Relaxed surfaces of Al2Mo3N6 (P63/mcm)

Miller indices refer to the conventional cell with roughly a = 4.9 Å, c = 9.7 Å. A slab's termination, or an adsorbate's site, needn't be the most stable one. Unless it was free, the lattice is the bulk crystal's, which may come from another functional.

A (0001) slab (8 Al, 12 Mo and 24 N atoms), relaxed in r2SCAN+rVV10:
44
Lattice="4.9211 0 0 -2.4606 4.2618 0 0 0 34.7125" pbc="T T F"
Al 0 2.841 7.609
N 0.809 1.465 8.535
N -1.596 2.829 8.535
N 0.787 4.23 8.535
Mo 1.607 0.021 9.802
Mo 4.1 1.381 9.802
Mo 1.675 2.86 9.802
N 0.859 1.495 11.118
N -1.595 2.771 11.118
N 0.737 4.258 11.118
Al 2.461 1.421 12.317
Al 0 2.841 12.313
N 1.727 0 13.538
N -0.863 1.495 13.538
N 1.597 2.767 13.538
Mo 3.321 0 14.841
Mo 0.8 1.386 14.841
Mo -1.66 2.876 14.841
N 1.726 0 16.146
N -0.863 1.495 16.146
N 1.597 2.767 16.146
Al 2.461 1.421 17.356
Al 0 2.841 17.356
N 3.195 0 18.566
N 0.863 1.495 18.566
N -1.597 2.767 18.566
Mo 1.6 0 19.872
Mo -0.8 1.386 19.872
Mo 1.661 2.876 19.872
N 3.194 0 21.175
N 0.863 1.495 21.175
N -1.597 2.766 21.175
Al 2.461 1.421 22.4
Al 0 2.841 22.395
N 1.724 0.004 23.595
N 4.056 1.491 23.595
N 1.602 2.767 23.595
Mo 0.786 1.402 24.911
Mo -1.639 2.88 24.911
Mo 0.854 4.241 24.911
N 1.673 0.032 26.177
N 4.057 1.433 26.177
N 1.652 2.797 26.177
Al 2.461 1.421 27.103

A (0001) slab (8 Al, 12 Mo and 24 N atoms), relaxed in r2SCAN+rVV10 with the first 22 atoms held:
44
Lattice="4.9211 0 0 -2.4606 4.2618 0 0 0 33.5025" pbc="T T F"
Al 2.461 1.421 12.323
Al 0 2.841 12.323
N 1.727 0 13.533
N -0.864 1.496 13.533
N 1.597 2.766 13.533
Mo 3.321 0 14.84
Mo 0.8 1.386 14.84
Mo -1.66 2.876 14.84
N 1.727 0 16.146
N -0.864 1.496 16.146
N 1.597 2.766 16.146
Al 2.461 1.421 17.356
Al 0 2.841 17.356
N 3.194 0 18.566
N 0.864 1.496 18.566
N -1.597 2.766 18.566
Mo 1.601 0 19.873
Mo -0.8 1.386 19.873
Mo 1.66 2.876 19.873
N 3.194 0 21.179
N 0.864 1.496 21.179
N -1.597 2.766 21.179
Al 2.461 1.421 7.293
Al 0 2.841 7.293
N 3.21 0 8.464
N 0.855 1.482 8.464
N -1.605 2.78 8.464
Mo 1.603 0 9.794
Mo -0.802 1.389 9.794
Mo 1.659 2.873 9.794
N 3.196 0 11.104
N 0.863 1.494 11.104
N -1.598 2.767 11.104
Al 2.461 1.421 22.424
Al 0 2.841 22.424
N 1.73 0 23.602
N -0.865 1.499 23.602
N 1.595 2.763 23.602
Mo 3.312 0 24.967
Mo 0.805 1.394 24.967
Mo -1.656 2.868 24.967
N 1.672 0 26.066
N -0.836 1.448 26.066
N 1.625 2.814 26.066

A (10-12) slab (16 Al, 24 Mo and 48 N atoms), relaxed in r2SCAN+rVV10:
88
Lattice="4.9211 0 0 0 13.1902 0 0 0 26.8706" pbc="T T F"
N 3.888 1.959 7.295
N 3.494 8.554 7.295
Mo 3.278 0.26 7.686
N 3.216 4.915 7.699
Mo 4.103 6.855 7.686
N 4.166 11.51 7.699
Al 2.603 3.097 8.034
Al 4.778 9.693 8.034
N 1.547 1 8.183
N 0.913 7.595 8.183
Mo 1.614 5.79 8.619
Mo 0.846 12.386 8.619
N 0.92 3.777 8.771
N 1.54 10.372 8.771
Al 0.073 2.029 8.991
Al 2.388 8.624 8.991
N 4.136 0.21 9.453
N 3.246 6.805 9.453
Mo 4.173 4.878 9.622
Mo 3.208 11.473 9.622
N 3.376 2.988 9.819
N 4.006 9.583 9.819
N 0.909 5.789 10.564
N 1.552 12.384 10.564
Mo 1.696 3.888 10.738
Mo 0.765 10.483 10.738
N 0.758 2.006 10.945
N 1.702 8.601 10.945
Al 4.911 0.179 11.287
Al 2.471 6.775 11.287
N 3.356 4.968 11.516
N 4.026 11.563 11.516
Mo 4.087 3.005 11.798
Mo 3.295 9.6 11.798
N 3.33 1.043 12.112
N 4.051 7.638 12.112
Al 0.009 5.84 12.359
Al 2.451 12.435 12.359
N 0.753 4.001 12.646
N 1.707 10.596 12.646
Mo 1.674 2.112 12.86
Mo 0.786 8.707 12.86
N 0.874 0.225 13.087
N 1.587 6.82 13.087
N 3.335 3.036 13.784
N 4.047 9.631 13.784
Mo 4.135 1.149 14.01
Mo 3.247 7.745 14.01
N 4.168 5.855 14.225
N 3.214 12.45 14.225
Al 4.912 4.016 14.511
Al 2.47 10.611 14.511
N 0.87 2.218 14.759
N 1.591 8.814 14.759
Mo 1.626 0.256 15.072
Mo 0.834 6.851 15.072
N 1.565 4.889 15.355
N 0.895 11.484 15.355
Al 2.45 3.082 15.583
Al 0.01 9.677 15.583
N 3.219 1.255 15.926
N 4.163 7.85 15.926
Mo 3.225 5.968 16.133
Mo 4.157 12.563 16.133
N 4.012 4.067 16.307
N 3.369 10.662 16.307
N 0.916 0.273 17.052
N 1.545 6.868 17.052
Mo 0.748 4.978 17.248
Mo 1.713 11.573 17.248
N 1.676 3.051 17.417
N 0.785 9.646 17.417
Al 2.534 1.233 17.879
Al 4.848 7.828 17.879
N 4.001 6.079 18.099
N 3.381 12.674 18.099
Mo 3.307 4.066 18.251
Mo 4.075 10.661 18.251
N 4.008 2.261 18.687
N 3.374 8.856 18.687
Al 0.143 0.164 18.837
Al 2.318 6.759 18.837
Mo 0.818 3.002 19.185
N 1.705 4.941 19.172
Mo 1.643 9.597 19.185
N 0.755 11.537 19.172
N 1.428 1.302 19.576
N 1.033 7.898 19.576

A (10-13) slab (16 Al, 24 Mo and 48 N atoms), relaxed in r2SCAN+rVV10:
88
Lattice="4.9211 0 0 2.4606 16.2726 0 0 0 25.0747" pbc="T T F"
N 3.163 2.108 7.283
N 3.145 5.538 7.496
Mo 3.969 3.836 7.631
N 1.86 9.252 7.764
N 6.466 13.223 7.848
Al 2.704 7.373 7.854
Mo 6.106 11.36 8.067
N 0.674 0.429 8.195
Al 2.306 14.935 8.276
Mo 1.54 2.386 8.377
N 0.762 4.216 8.586
N 4.154 8.201 8.649
Mo 3.381 10.083 8.857
N 4.364 11.892 8.932
Al 4.959 13.685 9.11
N 5.681 15.59 9.096
Mo 4.004 1.339 9.177
N 3.241 3.358 9.405
Al 2.297 5.11 9.37
N 1.754 6.977 9.493
Mo 5.796 8.89 9.618
N 1.714 10.819 9.899
N 3.322 14.563 9.878
Mo 1.612 0.215 10.076
N 0.666 2.087 10.265
Al 4.866 3.981 10.368
N 4.068 5.815 10.457
Mo 3.369 7.793 10.562
N 4.134 9.755 10.704
Al 4.954 11.533 10.819
N 5.661 13.42 10.883
Mo 6.554 15.324 11.011
N 3.302 0.95 11.172
N 1.587 4.813 11.236
Mo 5.733 6.709 11.399
N 1.753 8.608 11.55
Al 2.499 10.445 11.69
N 3.33 12.251 11.796
Mo 4.05 14.229 11.883
N 3.305 16.211 11.97
Al 4.912 1.742 12.102
N 4.194 3.624 12.181
Mo 3.263 5.533 12.321
N 4.062 7.423 12.507
N 5.78 11.258 12.568
Mo 6.58 13.148 12.754
N 5.649 15.057 12.894
Al 2.469 0.666 12.972
N 1.616 2.47 13.105
Mo 0.872 4.451 13.192
N 1.592 6.43 13.279
Al 2.422 8.235 13.384
N 3.168 10.073 13.525
Mo 4.109 11.972 13.676
N 3.334 13.868 13.839
N 4.08 1.458 13.902
Mo 3.288 3.357 14.063
N 4.181 5.26 14.192
Al 4.888 7.148 14.256
N 5.708 8.926 14.371
Mo 6.474 10.888 14.513
N 5.774 12.866 14.617
Al 4.976 14.7 14.707
N 1.795 0.321 14.81
Mo 0.849 2.193 14.999
N 1.599 4.118 15.197
N 3.207 7.862 15.175
Mo 4.046 9.791 15.457
N 3.167 11.704 15.582
Al 2.624 13.571 15.705
N 6.601 15.323 15.67
Mo 3.378 1.069 15.898
N 4.161 3.091 15.979
Al 4.883 4.996 15.965
N 5.478 6.789 16.142
Mo 1.54 8.598 16.218
N 5.689 10.48 16.426
N 4.16 14.465 16.488
Mo 0.92 0.022 16.698
Al 2.615 3.746 16.799
N 1.787 1.979 16.879
Mo 3.736 7.321 17.008
N 3.376 5.458 17.227
Al 2.217 11.308 17.22
N 3.061 9.429 17.31
Mo 5.874 14.845 17.444
N 6.698 13.143 17.579
N 4.218 0.3 17.791

A (11-20) slab (20 Al, 30 Mo and 60 N atoms), relaxed in r2SCAN+rVV10:
110
Lattice="8.5237 0 0 0 10.0662 0 0 0 27.7428" pbc="T T F"
Mo 1.405 2.517 7.414
Mo 7.118 2.517 7.414
Mo 4.262 2.517 7.495
N 2.735 1.235 8.137
N 5.788 1.235 8.137
N 2.735 3.798 8.137
N 5.788 3.798 8.137
N 0 1.172 8.212
N 0 3.861 8.212
Al 1.433 0.004 9.1
Al 7.09 0.004 9.1
Al 1.433 5.029 9.1
Al 7.09 5.029 9.1
N 0 6.236 9.595
N 0 8.864 9.595
Mo 0 2.517 9.844
Mo 2.876 2.517 9.802
Mo 5.648 2.517 9.802
N 2.737 6.214 9.831
N 5.787 6.214 9.831
N 2.737 8.885 9.831
N 5.787 8.885 9.831
Mo 4.262 7.55 10.393
Mo 1.381 7.55 10.507
Mo 7.143 7.55 10.507
N 1.483 1.239 10.605
N 7.041 1.239 10.605
N 1.483 3.794 10.605
N 7.041 3.794 10.605
N 4.262 1.215 10.725
N 4.262 3.818 10.725
Al 2.851 5.058 11.422
Al 5.673 5.058 11.422
Al 2.851 10.042 11.422
Al 5.673 10.042 11.422
N 4.262 6.284 12.073
N 4.262 8.815 12.073
N 1.484 6.258 12.241
N 7.04 6.258 12.241
N 1.484 8.842 12.241
N 7.04 8.842 12.241
Mo 1.386 2.517 12.259
Mo 4.262 2.517 12.321
Mo 7.137 2.517 12.259
N 2.769 1.204 13.044
N 5.754 1.204 13.044
N 2.769 3.829 13.044
N 5.754 3.829 13.044
Mo 0 7.55 12.962
Mo 2.87 7.55 13.022
Mo 5.653 7.55 13.022
N 0 1.215 13.173
N 0 3.818 13.173
Al 1.417 0 13.871
Al 7.107 0 13.871
Al 1.417 5.033 13.871
Al 7.107 5.033 13.871
N 0 6.249 14.569
N 0 8.851 14.569
Mo 2.87 2.517 14.721
Mo 5.653 2.517 14.721
N 2.769 6.238 14.699
N 5.754 6.238 14.699
N 2.769 8.862 14.699
N 5.754 8.862 14.699
Mo 0 2.517 14.781
Mo 4.262 7.55 15.422
N 1.484 1.225 15.501
N 7.04 1.225 15.501
N 1.484 3.809 15.501
N 7.04 3.809 15.501
Mo 1.386 7.55 15.484
Mo 7.137 7.55 15.484
N 4.262 1.251 15.669
N 4.262 3.782 15.669
Al 2.851 0.024 16.321
Al 5.673 0.024 16.321
Al 2.851 5.009 16.321
Al 5.673 5.009 16.321
N 4.262 6.248 17.018
N 4.262 8.851 17.018
N 1.483 6.272 17.138
N 7.041 6.272 17.138
N 1.483 8.827 17.138
N 7.041 8.827 17.138
Mo 1.381 2.517 17.236
Mo 7.143 2.517 17.236
Mo 4.262 2.517 17.35
N 2.737 1.181 17.912
N 5.787 1.181 17.912
N 2.737 3.852 17.912
N 5.787 3.852 17.912
Mo 0 7.55 17.898
Mo 2.876 7.55 17.941
Mo 5.648 7.55 17.941
N 0 1.203 18.148
N 0 3.83 18.148
Al 1.433 5.037 18.643
Al 7.09 5.037 18.643
Al 1.433 10.062 18.643
Al 7.09 10.062 18.643
N 0 6.205 19.531
N 0 8.895 19.531
N 2.735 6.268 19.606
N 5.788 6.268 19.606
N 2.735 8.831 19.606
N 5.788 8.831 19.606
Mo 4.262 7.55 20.248
Mo 1.405 7.55 20.329
Mo 7.118 7.55 20.329
